Relaxed structures from a DFT study of Sc at the Σ3 (111)[1-10] symmetric tilt grain boundary in bcc Mo

They can include metastable forms and reference structures, such as a clean host or a free molecule. Learned potentials proposed many of the starting structures, and made any amorphous part.

A periodic cell (119 Mo and 1 Sc atoms), relaxed in r2SCAN with the first 20 atoms held:
120
Lattice="8.9117 0 0 4.4559 7.7178 0 0 0 27.8113" pbc="T T T"
Mo 3.343 1.931 0.007
Mo 7.799 1.931 0.007
Mo 5.571 5.79 0.007
Mo 10.027 5.79 0.007
Mo 1.059 0.777 1.217
Mo 5.514 0.777 1.217
Mo 3.287 4.636 1.217
Mo 7.742 4.636 1.217
Mo 5.517 3.34 1.918
Mo 9.973 3.34 1.918
Mo 7.745 7.199 1.918
Mo 12.201 7.199 1.918
Mo 5.622 3.091 25.906
Mo 10.078 3.091 25.906
Mo 7.85 6.95 25.906
Mo 12.306 6.95 25.906
Mo 1.17 0.511 26.603
Mo 5.626 0.511 26.603
Mo 3.398 4.37 26.603
Mo 7.854 4.37 26.603
Mo 3.285 2.066 2.855
Mo 7.74 2.066 2.855
Mo 5.513 5.924 2.855
Mo 9.969 5.925 2.854
Mo 1.061 0.774 3.788
Mo 5.517 0.774 3.787
Mo 3.289 4.633 3.788
Mo 7.745 4.633 3.788
Mo 5.514 3.354 4.675
Mo 9.97 3.355 4.675
Mo 7.742 7.213 4.676
Mo 12.197 7.213 4.676
Mo 3.286 2.067 5.577
Mo 7.74 2.067 5.577
Mo 5.513 5.924 5.577
Mo 9.969 5.925 5.578
Mo 1.058 0.782 6.496
Mo 5.514 0.782 6.497
Mo 3.286 4.641 6.497
Mo 7.742 4.641 6.497
Mo 5.514 3.357 7.403
Mo 9.97 3.357 7.401
Mo 7.742 7.216 7.402
Mo 12.198 7.216 7.402
Mo 3.284 2.073 8.318
Mo 7.743 2.073 8.318
Mo 5.514 5.935 8.318
Mo 9.97 5.933 8.32
Mo 1.057 0.788 9.223
Mo 5.513 0.786 9.222
Mo 3.283 4.648 9.223
Mo 7.743 4.648 9.223
Mo 5.516 3.353 10.101
Mo 9.972 3.352 10.11
Mo 7.746 7.21 10.111
Mo 12.199 7.21 10.11
Mo 3.288 2.078 11.046
Mo 7.74 2.079 11.045
Mo 5.515 5.936 11.044
Mo 9.97 5.937 11.051
Mo 1.064 0.779 11.976
Mo 5.519 0.784 11.992
Mo 3.29 4.638 11.986
Mo 7.747 4.637 11.988
Mo 5.515 3.366 12.659
Mo 9.97 3.35 12.669
Mo 7.74 7.221 12.673
Mo 12.205 7.222 12.671
Mo 3.34 1.926 13.912
Mo 7.801 1.926 13.912
Mo 5.571 5.8 13.908
Mo 10.028 5.784 13.927
Mo 5.627 3.068 15.053
Mo 10.083 3.094 15.088
Mo 7.87 6.922 15.089
Mo 12.293 6.921 15.087
Mo 1.169 0.506 15.824
Mo 5.624 0.519 15.826
Mo 3.406 4.363 15.827
Mo 7.841 4.362 15.825
Mo 3.357 1.763 16.735
Mo 7.899 1.762 16.734
Mo 10.084 5.643 16.746
Mo 5.627 5.69 16.735
Sc 5.629 3.07 17.694
Mo 10.081 3.078 17.688
Mo 7.852 6.938 17.688
Mo 12.309 6.939 17.688
Mo 5.629 0.45 18.609
Mo 1.173 0.499 18.596
Mo 3.36 4.383 18.608
Mo 7.898 4.384 18.608
Mo 3.399 1.789 19.489
Mo 7.858 1.788 19.491
Mo 5.628 5.648 19.483
Mo 10.084 5.648 19.478
Mo 10.084 3.062 20.425
Mo 7.843 6.941 20.426
Mo 12.323 6.941 20.426
Mo 5.628 3.076 20.465
Mo 1.173 0.501 21.316
Mo 5.628 0.492 21.317
Mo 3.391 4.367 21.316
Mo 7.865 4.368 21.316
Mo 3.395 1.785 22.247
Mo 7.861 1.785 22.246
Mo 10.084 5.646 22.234
Mo 5.628 5.652 22.246
Mo 5.628 3.075 23.123
Mo 10.084 3.073 23.14
Mo 7.854 6.935 23.14
Mo 12.314 6.935 23.14
Mo 1.169 0.512 24.035
Mo 5.625 0.512 24.034
Mo 3.396 4.371 24.033
Mo 7.854 4.371 24.033
Mo 3.402 1.793 24.96
Mo 7.853 1.793 24.96
Mo 5.627 5.646 24.96
Mo 10.083 5.65 24.962

A periodic cell (119 Mo and 1 Sc atoms), relaxed in r2SCAN with the first 20 atoms held:
120
Lattice="8.9117 0 0 4.4559 7.7178 0 0 0 27.8113" pbc="T T T"
Mo 3.343 1.931 0.007
Mo 7.799 1.931 0.007
Mo 5.571 5.79 0.007
Mo 10.027 5.79 0.007
Mo 1.059 0.777 1.217
Mo 5.514 0.777 1.217
Mo 3.287 4.636 1.217
Mo 7.742 4.636 1.217
Mo 5.517 3.34 1.918
Mo 9.973 3.34 1.918
Mo 7.745 7.199 1.918
Mo 12.201 7.199 1.918
Mo 5.622 3.091 25.906
Mo 10.078 3.091 25.906
Mo 7.85 6.95 25.906
Mo 12.306 6.95 25.906
Mo 1.17 0.511 26.603
Mo 5.626 0.511 26.603
Mo 3.398 4.37 26.603
Mo 7.854 4.37 26.603
Mo 3.283 2.066 2.851
Mo 7.74 2.065 2.85
Mo 5.511 5.926 2.851
Mo 9.968 5.925 2.853
Mo 1.06 0.774 3.789
Mo 5.515 0.772 3.788
Mo 3.287 4.633 3.788
Mo 7.745 4.634 3.788
Mo 5.512 3.354 4.667
Mo 9.968 3.355 4.672
Mo 7.74 7.213 4.672
Mo 12.196 7.213 4.672
Mo 3.288 2.069 5.579
Mo 7.734 2.07 5.578
Mo 5.512 5.92 5.578
Mo 9.967 5.925 5.578
Mo 1.055 0.782 6.491
Mo 5.511 0.782 6.495
Mo 3.284 4.64 6.494
Mo 7.739 4.64 6.495
Mo 5.511 3.355 7.415
Mo 9.967 3.353 7.399
Mo 7.736 7.218 7.4
Mo 12.198 7.218 7.4
Mo 3.278 2.071 8.311
Mo 7.742 2.071 8.311
Mo 5.51 5.938 8.31
Mo 9.966 5.932 8.323
Mo 1.053 0.787 9.229
Mo 5.509 0.776 9.226
Mo 3.273 4.651 9.222
Mo 7.746 4.652 9.224
Mo 9.967 3.33 10.1
Mo 5.511 3.354 10.076
Mo 7.724 7.223 10.1
Mo 12.213 7.225 10.1
Mo 9.967 5.931 11.045
Mo 3.292 2.077 11.055
Mo 7.727 2.078 11.054
Mo 5.511 5.927 11.055
Mo 3.232 4.674 11.938
Mo 7.784 4.673 11.947
Mo 5.51 0.737 11.961
Mo 1.057 0.779 11.976
Sc 5.494 3.389 12.743
Mo 9.963 3.357 12.692
Mo 7.75 7.211 12.699
Mo 12.185 7.215 12.697
Mo 10.024 5.791 13.912
Mo 3.274 1.88 13.959
Mo 7.851 1.892 13.952
Mo 5.572 5.918 13.977
Mo 10.086 3.086 15.126
Mo 7.858 6.936 15.134
Mo 12.31 6.934 15.131
Mo 5.641 3.035 15.165
Mo 5.627 0.484 15.836
Mo 3.407 4.364 15.814
Mo 7.859 4.37 15.82
Mo 1.172 0.515 15.868
Mo 3.394 1.784 16.787
Mo 7.874 1.78 16.789
Mo 5.631 5.642 16.778
Mo 10.088 5.644 16.779
Mo 5.628 3.078 17.681
Mo 10.086 3.085 17.711
Mo 7.855 6.935 17.711
Mo 12.313 6.933 17.711
Mo 1.177 0.497 18.605
Mo 5.633 0.499 18.598
Mo 3.405 4.357 18.597
Mo 7.86 4.358 18.596
Mo 3.409 1.791 19.497
Mo 7.854 1.792 19.497
Mo 5.632 5.64 19.496
Mo 10.087 5.649 19.501
Mo 5.631 3.075 20.429
Mo 10.086 3.075 20.42
Mo 7.858 6.934 20.419
Mo 12.314 6.934 20.42
Mo 1.174 0.503 21.322
Mo 5.63 0.501 21.324
Mo 3.401 4.361 21.321
Mo 7.859 4.361 21.322
Mo 3.4 1.786 22.245
Mo 7.86 1.786 22.245
Mo 5.63 5.648 22.244
Mo 10.085 5.646 22.244
Mo 5.629 3.075 23.14
Mo 10.086 3.076 23.145
Mo 7.857 6.934 23.144
Mo 12.313 6.933 23.145
Mo 1.171 0.512 24.036
Mo 5.626 0.512 24.035
Mo 3.399 4.371 24.036
Mo 7.853 4.371 24.036
Mo 3.401 1.791 24.965
Mo 7.856 1.791 24.964
Mo 5.628 5.649 24.965
Mo 10.084 5.65 24.966

A slab (119 Mo and 1 Sc atoms), relaxed in r2SCAN with the first 20 atoms held:
120
Lattice="8.9117 0 0 4.4559 7.7178 0 0 0 39.11" pbc="T T F"
Mo 5.629 3.098 18.113
Mo 10.085 3.098 18.113
Mo 7.857 6.957 18.113
Mo 12.313 6.957 18.113
Mo 1.177 0.522 18.783
Mo 5.633 0.522 18.783
Mo 3.405 4.381 18.783
Mo 7.861 4.381 18.783
Mo 3.335 1.945 20.019
Mo 7.791 1.945 20.019
Mo 5.563 5.804 20.019
Mo 10.019 5.804 20.019
Mo 1.04 0.786 21.205
Mo 5.496 0.786 21.205
Mo 3.268 4.644 21.205
Mo 7.724 4.644 21.205
Mo 5.498 3.351 21.928
Mo 9.954 3.351 21.928
Mo 7.726 7.21 21.928
Mo 12.182 7.21 21.928
Sc 3.405 1.804 6.075
Mo 7.861 1.77 6.492
Mo 5.603 5.677 6.494
Mo 10.118 5.677 6.494
Mo 12.317 6.953 7.233
Mo 5.685 3.12 7.254
Mo 10.037 3.12 7.254
Mo 7.861 6.889 7.253
Mo 1.221 0.543 7.963
Mo 5.589 0.543 7.964
Mo 3.405 4.327 7.962
Mo 7.861 4.377 7.994
Mo 3.405 1.804 8.936
Mo 7.861 1.779 8.953
Mo 5.61 5.677 8.953
Mo 10.113 5.677 8.953
Mo 12.317 6.95 9.846
Mo 5.643 3.096 9.854
Mo 10.08 3.096 9.854
Mo 7.861 6.939 9.853
Mo 1.174 0.516 10.791
Mo 5.637 0.516 10.791
Mo 3.406 4.382 10.791
Mo 7.861 4.378 10.786
Mo 3.406 1.804 11.655
Mo 7.861 1.8 11.696
Mo 5.628 5.667 11.695
Mo 10.095 5.667 11.695
Mo 5.633 3.089 12.61
Mo 10.091 3.088 12.61
Mo 7.862 6.95 12.611
Mo 12.318 6.949 12.613
Mo 1.188 0.522 13.506
Mo 5.624 0.522 13.506
Mo 3.406 4.364 13.507
Mo 7.862 4.375 13.508
Mo 3.406 1.802 14.43
Mo 7.862 1.8 14.422
Mo 5.634 5.66 14.422
Mo 10.091 5.66 14.422
Mo 5.637 3.09 15.322
Mo 10.089 3.09 15.322
Mo 7.863 6.946 15.32
Mo 12.319 6.947 15.316
Mo 1.174 0.522 16.223
Mo 5.634 0.523 16.223
Mo 3.404 4.385 16.222
Mo 7.86 4.383 16.22
Mo 3.407 1.801 17.147
Mo 7.863 1.8 17.154
Mo 5.634 5.661 17.154
Mo 10.091 5.661 17.154
Mo 3.266 2.073 22.867
Mo 7.722 2.073 22.867
Mo 5.494 5.932 22.866
Mo 9.95 5.932 22.866
Mo 1.042 0.782 23.799
Mo 5.497 0.782 23.799
Mo 3.27 4.641 23.799
Mo 7.726 4.641 23.8
Mo 5.494 3.359 24.685
Mo 9.95 3.359 24.685
Mo 7.722 7.217 24.685
Mo 12.178 7.217 24.684
Mo 3.266 2.07 25.587
Mo 7.722 2.07 25.587
Mo 5.494 5.929 25.587
Mo 9.95 5.929 25.587
Mo 1.039 0.782 26.494
Mo 5.495 0.782 26.494
Mo 3.267 4.641 26.495
Mo 7.723 4.641 26.494
Mo 5.495 3.357 27.411
Mo 9.951 3.357 27.411
Mo 7.723 7.215 27.411
Mo 12.179 7.216 27.411
Mo 3.267 2.071 28.326
Mo 7.723 2.071 28.325
Mo 5.495 5.93 28.325
Mo 9.95 5.93 28.325
Mo 1.039 0.781 29.26
Mo 5.495 0.782 29.26
Mo 3.267 4.64 29.26
Mo 7.723 4.64 29.26
Mo 5.495 3.355 30.153
Mo 9.951 3.355 30.153
Mo 7.723 7.213 30.153
Mo 12.178 7.213 30.153
Mo 3.267 2.065 31.158
Mo 7.723 2.065 31.158
Mo 5.495 5.924 31.158
Mo 9.951 5.924 31.158
Mo 1.039 0.781 31.882
Mo 5.495 0.781 31.882
Mo 3.267 4.64 31.882
Mo 7.723 4.64 31.882
Mo 5.495 3.348 32.607
Mo 9.951 3.348 32.607
Mo 7.723 7.207 32.607
Mo 12.179 7.207 32.607

A slab (120 Mo and 1 Sc atoms), relaxed in r2SCAN with the first 20 atoms held:
121
Lattice="8.9117 0 0 4.4559 7.7178 0 0 0 39.11" pbc="T T F"
Mo 5.629 3.098 18.113
Mo 10.085 3.098 18.113
Mo 7.857 6.957 18.113
Mo 12.313 6.957 18.113
Mo 1.177 0.522 18.783
Mo 5.633 0.522 18.783
Mo 3.405 4.381 18.783
Mo 7.861 4.381 18.783
Mo 3.335 1.945 20.019
Mo 7.791 1.945 20.019
Mo 5.563 5.804 20.019
Mo 10.019 5.804 20.019
Mo 1.04 0.786 21.205
Mo 5.496 0.786 21.205
Mo 3.268 4.644 21.205
Mo 7.724 4.644 21.205
Mo 5.498 3.351 21.928
Mo 9.954 3.351 21.928
Mo 7.726 7.21 21.928
Mo 12.182 7.21 21.928
Mo 3.404 1.793 6.502
Mo 7.859 1.793 6.502
Mo 5.632 5.652 6.502
Mo 10.088 5.652 6.502
Mo 5.632 3.084 7.222
Mo 10.088 3.084 7.222
Mo 7.86 6.943 7.222
Mo 12.316 6.943 7.222
Mo 1.176 0.51 7.932
Mo 5.632 0.51 7.932
Mo 3.404 4.369 7.932
Mo 7.86 4.369 7.932
Mo 3.404 1.799 8.953
Mo 7.86 1.799 8.953
Mo 5.632 5.658 8.953
Mo 10.088 5.658 8.953
Mo 5.632 3.085 9.841
Mo 10.088 3.085 9.841
Mo 7.86 6.944 9.841
Mo 12.316 6.943 9.841
Mo 1.177 0.514 10.788
Mo 5.633 0.514 10.788
Mo 3.405 4.373 10.788
Mo 7.86 4.373 10.788
Mo 3.405 1.801 11.69
Mo 7.861 1.801 11.69
Mo 5.633 5.66 11.69
Mo 10.088 5.66 11.69
Mo 5.633 3.085 12.614
Mo 10.089 3.085 12.614
Mo 7.861 6.944 12.614
Mo 12.317 6.944 12.614
Mo 1.178 0.513 13.509
Mo 5.633 0.513 13.509
Mo 3.406 4.372 13.509
Mo 7.861 4.372 13.51
Mo 3.406 1.798 14.421
Mo 7.862 1.798 14.42
Mo 5.634 5.657 14.42
Mo 10.09 5.657 14.42
Mo 5.635 3.087 15.32
Mo 10.091 3.087 15.32
Mo 7.862 6.947 15.32
Mo 12.318 6.946 15.32
Mo 1.175 0.523 16.221
Mo 5.631 0.523 16.221
Mo 3.403 4.382 16.221
Mo 7.859 4.382 16.22
Mo 3.407 1.801 17.154
Mo 7.863 1.801 17.153
Mo 5.635 5.66 17.153
Mo 10.09 5.66 17.153
Mo 3.266 2.073 22.867
Mo 7.722 2.073 22.869
Mo 5.495 5.932 22.869
Mo 9.949 5.932 22.869
Mo 1.041 0.78 23.794
Mo 5.499 0.78 23.794
Mo 3.27 4.642 23.794
Mo 7.726 4.64 23.796
Mo 5.492 3.358 24.69
Mo 9.951 3.358 24.69
Mo 7.722 7.218 24.691
Mo 12.178 7.218 24.692
Mo 3.266 2.069 25.578
Mo 7.722 2.072 25.585
Mo 5.496 5.927 25.584
Mo 9.948 5.927 25.585
Mo 1.039 0.782 26.51
Mo 5.495 0.782 26.51
Mo 3.267 4.641 26.509
Mo 7.723 4.641 26.496
Mo 5.492 3.353 27.412
Mo 9.955 3.353 27.411
Mo 7.723 7.218 27.41
Mo 12.179 7.215 27.404
Mo 3.267 2.069 28.335
Mo 7.723 2.071 28.33
Mo 5.495 5.929 28.329
Mo 9.951 5.929 28.329
Mo 1.022 0.77 29.242
Mo 5.512 0.771 29.242
Mo 7.723 4.641 29.239
Mo 3.267 4.66 29.242
Mo 5.486 3.349 30.166
Mo 9.96 3.349 30.165
Mo 7.723 7.224 30.165
Mo 12.179 7.213 30.177
Mo 3.267 2.066 31.052
Mo 7.723 2.051 31.129
Mo 5.484 5.93 31.129
Mo 9.963 5.93 31.129
Mo 1.042 0.782 31.93
Mo 5.493 0.782 31.93
Mo 3.267 4.637 31.931
Mo 7.723 4.641 31.858
Mo 5.544 3.378 32.648
Mo 9.902 3.379 32.647
Mo 7.723 7.155 32.647
Mo 12.179 7.209 32.666
Sc 3.267 2.065 33.783
